Relaxed structures: P63/mmc V2AlC(0001) on F-43m BP(110)

12 cells of V2AlC(0001) on 6 of BP(110), with [1-210] along [001]; the film is strained by +4.8% and −3.7% in the plane and −0.2% along its normal. The learned potential PET-MAD placed the film on the substrate, for up to three pairs of terminations. DFT then relaxed up to 6 Å on each side of the interface, with the rest of the substrate held and the rest of the film rigid, and the same atoms of each slab alone.

The interface (24 Al, 84 B, 24 C, 84 P and 48 V atoms), relaxed in r2SCAN+rVV10:
264
Lattice="0 9.0539 0 -9.6031 0 0 0 0 48" pbc="T T F"
P -6.402 1.087 7.063
P -3.201 1.087 7.063
P 0.001 1.087 7.063
P -6.402 5.614 7.063
P -3.201 5.614 7.063
P 0.001 5.614 7.063
B -8.002 2.029 7.534
B -4.801 2.029 7.534
B -1.599 2.029 7.534
B -8.002 6.556 7.534
B -4.801 6.556 7.534
B -1.599 6.556 7.534
B -6.402 0.004 8.781
B -3.201 0.004 8.781
B 0 0.004 8.781
P -8.002 3.427 8.804
P -4.801 3.427 8.804
P -1.6 3.427 8.804
B -6.402 4.531 8.781
B -3.201 4.531 8.781
B 0 4.531 8.781
P -8.002 7.954 8.804
P -4.801 7.954 8.804
P -1.6 7.954 8.804
P -6.401 1.128 10.401
P -3.2 1.128 10.401
P 0.001 1.128 10.401
B -8.002 2.262 10.415
B -4.801 2.262 10.415
B -1.599 2.262 10.415
P -6.401 5.655 10.401
P -3.2 5.655 10.401
P 0.001 5.655 10.401
B -8.002 6.789 10.415
B -4.801 6.789 10.415
B -1.599 6.789 10.415
B -6.402 0 12.008
B -3.201 0 12.008
B 0 0 12.008
P -8.003 3.395 12.008
P -4.802 3.395 12.008
P -1.601 3.395 12.008
B -6.402 4.527 12.008
B -3.201 4.527 12.008
B 0 4.527 12.008
P -8.003 7.922 12.008
P -4.802 7.922 12.008
P -1.601 7.922 12.008
P -6.402 1.132 13.608
P -3.201 1.132 13.608
P 0 1.132 13.608
B -8.003 2.264 13.608
B -4.802 2.264 13.608
B -1.601 2.264 13.608
P -6.402 5.659 13.608
P -3.201 5.659 13.608
P 0 5.659 13.608
B -8.003 6.79 13.608
B -4.802 6.79 13.608
B -1.601 6.79 13.608
B -6.402 0 15.209
B -3.201 0 15.209
B 0 0 15.209
P -8.003 3.395 15.209
P -4.802 3.395 15.209
P -1.601 3.395 15.209
B -6.402 4.527 15.209
B -3.201 4.527 15.209
B 0 4.527 15.209
P -8.003 7.922 15.209
P -4.802 7.922 15.209
P -1.601 7.922 15.209
P -6.402 1.132 16.809
P -3.201 1.132 16.809
P 0 1.132 16.809
B -8.003 2.264 16.809
B -4.802 2.264 16.809
B -1.601 2.264 16.809
P -6.402 5.659 16.809
P -3.201 5.659 16.809
P 0 5.659 16.809
B -8.003 6.79 16.809
B -4.802 6.79 16.809
B -1.601 6.79 16.809
B -6.402 0 18.41
B -3.201 0 18.41
B 0 0 18.41
P -8.003 3.395 18.41
P -4.802 3.395 18.41
P -1.601 3.395 18.41
B -6.402 4.527 18.41
B -3.201 4.527 18.41
B 0 4.527 18.41
P -8.003 7.922 18.41
P -4.802 7.922 18.41
P -1.601 7.922 18.41
P -6.402 1.132 20.011
P -3.201 1.132 20.011
P 0 1.132 20.011
B -8.003 2.264 20.011
B -4.802 2.264 20.011
B -1.601 2.264 20.011
P -6.402 5.659 20.011
P -3.201 5.659 20.011
P 0 5.659 20.011
B -8.003 6.79 20.011
B -4.802 6.79 20.011
B -1.601 6.79 20.011
B -6.402 0 21.611
B -3.201 0 21.611
B 0 0 21.611
P -8.003 3.395 21.611
P -4.802 3.395 21.611
P -1.601 3.395 21.611
B -6.402 4.527 21.611
B -3.201 4.527 21.611
B 0 4.527 21.611
P -8.003 7.922 21.611
P -4.802 7.922 21.611
P -1.601 7.922 21.611
P -6.402 1.127 23.223
P -3.206 1.136 23.202
P -0.007 1.126 23.223
B -8.007 2.256 23.198
B -4.809 2.267 23.213
B -1.601 2.265 23.212
P -6.409 5.659 23.218
P -3.204 5.652 23.224
P 0.001 5.661 23.216
B -8.005 6.793 23.209
B -4.802 6.785 23.209
B -1.608 6.786 23.209
B -3.211 0.014 24.794
P -8.012 3.373 24.792
P -4.821 3.409 24.815
P -1.593 3.406 24.811
B -9.6 4.536 24.824
B -6.421 4.532 24.828
B -3.206 4.515 24.837
P -8.007 7.928 24.81
P -4.797 7.904 24.813
P -1.62 7.911 24.809
B -6.394 9.036 24.83
B -0.018 9.033 24.832
B -8.013 2.163 26.334
P -3.213 1.196 26.368
B -4.834 2.278 26.396
B -1.592 2.269 26.387
P -0.005 5.676 26.444
B -8.015 6.801 26.391
B -4.803 6.754 26.413
B -1.618 6.764 26.401
P -6.393 1.088 26.459
P -0.033 1.08 26.463
P -3.209 5.613 26.477
P -6.42 5.664 26.452
P -8.032 3.34 27.802
B -3.22 0.081 27.859
B -9.528 4.532 28.002
B -6.527 4.531 28.029
P -4.714 7.946 27.95
P -1.731 7.944 27.951
B -6.404 0.045 28.128
B -0.026 0.05 28.15
P -4.871 3.304 28.105
P -1.524 3.295 28.081
B -3.197 4.577 28.145
P -8.018 7.854 28.065
V -7.966 0.299 29.969
V -3.236 0.254 29.993
V -5.628 1.766 29.982
V -0.823 1.798 29.973
V -3.182 3.34 29.95
V -8.03 3.361 30.048
V -5.569 4.821 30.009
V -0.821 4.817 30.022
V -8.039 6.338 29.981
V -3.237 6.278 29.953
V -0.745 7.853 30.037
V -5.659 7.875 30.058
C -3.984 1.795 31.048
C -1.582 0.286 31.072
C -8.786 1.803 31.052
C -6.369 3.315 31.073
C -1.578 3.312 31.144
C -8.805 4.825 31.134
C -3.958 4.813 31.124
C -6.388 6.313 31.067
C -1.593 6.339 31.062
C -8.748 7.843 31.133
C -3.999 7.834 31.103
C -6.391 0.301 31.184
V -9.555 0.302 32.213
V -4.757 0.303 32.229
V -7.163 1.818 32.212
V -2.362 1.79 32.189
V -9.563 3.298 32.228
V -4.748 3.301 32.211
V -7.154 4.834 32.219
V -2.36 4.822 32.225
V -9.565 6.323 32.225
V -4.756 6.335 32.22
V -7.162 7.832 32.244
V -2.357 7.822 32.205
Al -7.899 0.292 34.371
Al -3.097 0.292 34.371
Al -5.498 1.801 34.371
Al -0.696 1.801 34.371
Al -7.899 3.31 34.371
Al -3.097 3.31 34.371
Al -5.498 4.819 34.371
Al -0.696 4.819 34.371
Al -7.899 6.327 34.371
Al -3.097 6.327 34.371
Al -5.498 7.837 34.371
Al -0.696 7.837 34.371
V -9.532 0.292 36.518
V -4.731 0.292 36.518
V -7.131 1.801 36.518
V -2.33 1.801 36.518
V -9.532 3.31 36.518
V -4.731 3.31 36.518
V -7.131 4.819 36.518
V -2.33 4.819 36.518
V -9.532 6.328 36.518
V -4.731 6.328 36.518
V -7.131 7.837 36.518
V -2.33 7.837 36.518
C -6.346 0.293 37.645
C -1.545 0.293 37.645
C -8.747 1.802 37.645
C -3.946 1.802 37.645
C -6.346 3.311 37.645
C -1.545 3.311 37.645
C -8.747 4.82 37.645
C -3.946 4.82 37.645
C -6.346 6.329 37.645
C -1.545 6.329 37.645
C -8.747 7.838 37.645
C -3.946 7.838 37.645
V -7.96 0.291 38.76
V -3.159 0.291 38.76
V -5.56 1.8 38.76
V -0.758 1.8 38.76
V -7.96 3.309 38.76
V -3.159 3.309 38.76
V -5.56 4.819 38.76
V -0.758 4.819 38.76
V -7.96 6.327 38.76
V -3.159 6.327 38.76
V -5.56 7.836 38.76
V -0.758 7.836 38.76
Al -9.585 0.297 40.96
Al -4.783 0.297 40.96
Al -7.184 1.806 40.96
Al -2.382 1.806 40.96
Al -9.585 3.315 40.96
Al -4.783 3.315 40.96
Al -7.184 4.824 40.96
Al -2.382 4.824 40.96
Al -9.585 6.333 40.96
Al -4.783 6.333 40.96
Al -7.184 7.842 40.96
Al -2.382 7.842 40.96

The strained slab of P63/mmc V2AlC(0001) alone (24 Al, 24 C and 48 V atoms), relaxed in r2SCAN+rVV10:
96
Lattice="0 9.0539 0 -9.6031 0 0 0 0 24" pbc="T T F"
V -8.095 0.274 6.523
V -3.293 0.274 6.523
V -5.694 1.783 6.523
V -0.892 1.783 6.523
V -8.095 3.292 6.523
V -3.293 3.292 6.523
V -5.694 4.801 6.523
V -0.892 4.801 6.523
V -8.095 6.31 6.523
V -3.293 6.31 6.523
V -5.694 7.819 6.523
V -0.892 7.819 6.523
C -6.452 0.274 7.564
C -1.651 0.274 7.564
C -8.853 1.783 7.564
C -4.051 1.783 7.564
C -6.452 3.292 7.564
C -1.651 3.292 7.564
C -8.853 4.801 7.564
C -4.051 4.801 7.564
C -6.452 6.31 7.564
C -1.651 6.31 7.564
C -8.853 7.819 7.564
C -4.051 7.819 7.564
V -4.823 0.274 8.715
V -0.021 0.274 8.715
V -7.224 1.783 8.715
V -2.422 1.783 8.715
V -4.823 3.292 8.715
V -0.021 3.292 8.715
V -7.224 4.801 8.715
V -2.422 4.801 8.715
V -4.823 6.31 8.715
V -0.021 6.31 8.715
V -7.224 7.819 8.715
V -2.422 7.819 8.715
Al -7.97 0.274 10.876
Al -3.169 0.274 10.876
Al -5.569 1.783 10.876
Al -0.768 1.783 10.876
Al -7.97 3.292 10.876
Al -3.169 3.292 10.876
Al -5.569 4.801 10.876
Al -0.768 4.801 10.876
Al -7.97 6.31 10.876
Al -3.169 6.31 10.876
Al -5.569 7.819 10.876
Al -0.768 7.819 10.876
V -4.802 0.275 13.023
V 0 0.275 13.023
V -7.203 1.784 13.023
V -2.401 1.784 13.023
V -4.802 3.293 13.023
V 0 3.293 13.023
V -7.203 4.802 13.023
V -2.401 4.802 13.023
V -4.802 6.311 13.023
V 0 6.311 13.023
V -7.203 7.82 13.023
V -2.401 7.82 13.023
C -6.418 0.276 14.149
C -1.616 0.276 14.149
C -8.819 1.785 14.149
C -4.017 1.785 14.149
C -6.418 3.294 14.149
C -1.616 3.294 14.149
C -8.819 4.803 14.149
C -4.017 4.803 14.149
C -6.418 6.312 14.149
C -1.616 6.312 14.149
C -8.819 7.821 14.149
C -4.017 7.821 14.149
V -8.032 0.274 15.264
V -3.23 0.274 15.264
V -5.631 1.783 15.264
V -0.829 1.783 15.264
V -8.032 3.292 15.264
V -3.23 3.292 15.264
V -5.631 4.801 15.264
V -0.829 4.801 15.264
V -8.032 6.31 15.264
V -3.23 6.31 15.264
V -5.631 7.819 15.264
V -0.829 7.819 15.264
Al -4.855 0.28 17.465
Al -0.053 0.28 17.465
Al -7.255 1.789 17.465
Al -2.454 1.789 17.465
Al -4.855 3.298 17.465
Al -0.053 3.298 17.465
Al -7.255 4.807 17.465
Al -2.454 4.807 17.465
Al -4.855 6.316 17.465
Al -0.053 6.316 17.465
Al -7.255 7.825 17.465
Al -2.454 7.825 17.465
